Relaxed crystal structures

LiReO4·H2O (P-1), relaxed in r2SCAN:
{"group": "P-1", "cell": {"a": 5.63, "b": 5.927, "c": 6.936, "alpha": 101.73, "beta": 95.18, "gamma": 105.62}, "sites": [["Li", "2i", 0.1504, 0.2049, 0.196], ["Re", "2i", 0.2362, 0.3748, 0.7457], ["O", "2i", 0.1229, 0.1436, 0.8626], ["O", "2i", 0.127, 0.2756, 0.4952], ["O", "2i", 0.1367, 0.6208, 0.8405], ["O", "2i", 0.4122, 0.0376, 0.2151], ["O", "2i", 0.44, 0.5405, 0.2152], ["H", "2i", 0.361, 0.8636, 0.1831], ["H", "2i", 0.4221, 0.9153, 0.8199]]}

Y3Th3H8F13 (R3m), relaxed in r2SCAN:
{"group": "R3m", "cell": {"a": 8.189, "c": 20.421}, "sites": [["Th", "9b", 0.1668, -0.1668, 0.0785], ["Y", "9b", -0.1595, 0.1595, -0.0831], ["H", "3a", 0, 0, 0.1011], ["H", "9b", -0.1361, 0.1361, 0.032], ["H", "9b", 0.1379, -0.1379, -0.0357], ["H", "3a", 0, 0, -0.1046], ["F", "9b", -0.1107, 0.1107, 0.5982], ["F", "9b", 0.1264, -0.1264, 0.3699], ["F", "18c", 0.6537, -0.0109, 0.4951], ["F", "3a", 0, 0, 0.4609]]}

Ba9H4F14 (I4mm), relaxed in r2SCAN:
{"group": "I4mm", "cell": {"a": 13.188, "c": 6.218}, "sites": [["Ba", "2a", 0, 0, 0], ["Ba", "8d", 0.3345, 0, 0.0094], ["Ba", "8c", 0.332, 0.332, 0.015], ["H", "8d", 0.1662, 0, 0.2595], ["F", "8d", 0.1683, 0, 0.7589], ["F", "16e", 0.1654, 0.3329, 0.2633], ["F", "4b", 0, 0.5, 0.257]]}

NH4B9N9(BF3)(B2F7) (P1), relaxed in r2SCAN:
{"group": "P1", "cell": {"a": 7.501, "b": 7.494, "c": 8.543, "alpha": 104.2, "beta": 77.66, "gamma": 119.97}, "sites": [["N", "1a", 0, 0, 0], ["N", "1a", 0.3334, 0.6667, 0.0001], ["N", "1a", 0.6668, 0.3332, -0.0005], ["N", "1a", 0.3331, 0.0006, 0.0027], ["N", "1a", -0.0004, 0.3345, 0.0048], ["N", "1a", 0.6667, 0.6667, 0.0003], ["N", "1a", 0.6667, 0.0004, 0.0011], ["N", "1a", 0, 0.6671, 0.0015], ["N", "1a", 0.3348, 0.3314, -0.0091], ["B", "1a", 0.1104, 0.2218, -0.0005], ["B", "1a", 0.7777, 0.8894, 0.0011], ["B", "1a", 0.111, 0.8893, 0.0017], ["B", "1a", 0.4448, 0.8894, 0.0013], ["B", "1a", 0.1109, 0.5559, 0.0021], ["B", "1a", 0.4452, 0.5562, -0.0012], ["B", "1a", 0.7781, 0.556, 0.0007], ["B", "1a", 0.4449, 0.2215, -0.0005], ["B", "1a", 0.778, 0.2225, 0.002], ["F", "1a", -0.1777, -0.0747, 0.4734], ["B", "1a", -0.0088, 0.1617, 0.5041], ["B", "1a", -0.4243, -0.1651, 0.4903], ["B", "1a", -0.0555, -0.3326, 0.4839], ["F", "1a", -0.1118, 0.2741, 0.5158], ["F", "1a", -0.4954, -0.3743, 0.4802], ["F", "1a", 0.1388, -0.1899, 0.4596], ["F", "1a", 0.061, 0.1823, 0.6455], ["F", "1a", -0.4707, -0.07, 0.6384], ["F", "1a", -0.147, -0.3502, 0.633], ["F", "1a", 0.1351, 0.1829, 0.3735], ["F", "1a", -0.4555, -0.109, 0.3639], ["F", "1a", -0.1555, -0.4612, 0.3607], ["N", "1a", 0.4695, 0.2559, 0.5808], ["H", "1a", 0.4137, 0.2676, 0.7013], ["H", "1a", 0.3669, 0.118, 0.5204], ["H", "1a", 0.6091, 0.2576, 0.5677], ["H", "1a", 0.4835, 0.3772, 0.5355]]}

Sr2VO4(OH) (P21/c), relaxed in r2SCAN:
{"group": "P2_1/c", "cell": {"a": 9.753, "b": 7.426, "c": 7.18, "beta": 104.41}, "sites": [["Sr", "4e", 0.088, 0.1632, 0.3876], ["Sr", "4e", 0.5422, 0.6238, 0.2383], ["V", "4e", 0.2092, 0.5901, 0.4478], ["O", "4e", 0.1915, 0.4417, 0.6227], ["O", "4e", 0.1541, 0.4667, 0.24], ["O", "4e", 0.387, 0.643, 0.4987], ["O", "4e", 0.0985, 0.7694, 0.4257], ["O", "4e", 0.3695, 0.3941, 0.0595], ["H", "4e", 0.3031, 0.4409, 0.129]]}

ZnMoO4·H2O (P-1), relaxed in r2SCAN:
{"group": "P-1", "cell": {"a": 5.617, "b": 5.863, "c": 6.862, "alpha": 101.06, "beta": 95.56, "gamma": 106.27}, "sites": [["Zn", "2i", 0.1382, 0.2118, 0.1964], ["Mo", "2i", 0.2454, 0.3794, 0.7511], ["O", "2i", 0.1231, 0.138, 0.8763], ["O", "2i", 0.1327, 0.2728, 0.4952], ["O", "2i", 0.1496, 0.6379, 0.8398], ["O", "2i", 0.4113, 0.0332, 0.2314], ["O", "2i", 0.4214, 0.5308, 0.2079], ["H", "2i", 0.3604, 0.8574, 0.1819], ["H", "2i", 0.4261, 0.9007, 0.8081]]}

ZnMoO4·H2O (P-1), relaxed in PBEsol:
{"group": "P-1", "cell": {"a": 5.602, "b": 5.805, "c": 6.865, "alpha": 100.5, "beta": 95.93, "gamma": 105.78}, "sites": [["Zn", "2i", 0.1409, 0.2095, 0.1973], ["Mo", "2i", 0.2504, 0.3825, 0.7532], ["O", "2i", 0.1188, 0.1408, 0.8769], ["O", "2i", 0.1449, 0.276, 0.4971], ["O", "2i", 0.1561, 0.6471, 0.834], ["O", "2i", 0.4142, 0.0345, 0.2328], ["O", "2i", 0.4153, 0.5348, 0.2004], ["H", "2i", 0.3684, 0.8548, 0.1863], ["H", "2i", 0.4217, 0.8926, 0.8074]]}

ZnWO4·H2O (P-1), relaxed in PBEsol:
{"group": "P-1", "cell": {"a": 5.674, "b": 5.947, "c": 6.728, "alpha": 100.97, "beta": 97.63, "gamma": 106.15}, "sites": [["Zn", "2i", 0.1356, 0.2072, 0.2062], ["W", "2i", 0.2639, 0.3983, 0.7796], ["O", "2i", 0.1148, 0.1366, 0.8704], ["O", "2i", 0.1756, 0.305, 0.5103], ["O", "2i", 0.1637, 0.6598, 0.8476], ["O", "2i", 0.3995, 0.0208, 0.2247], ["O", "2i", 0.3989, 0.5098, 0.1668], ["H", "2i", 0.3287, 0.87, 0.115], ["H", "2i", 0.4333, 0.8968, 0.7994]]}
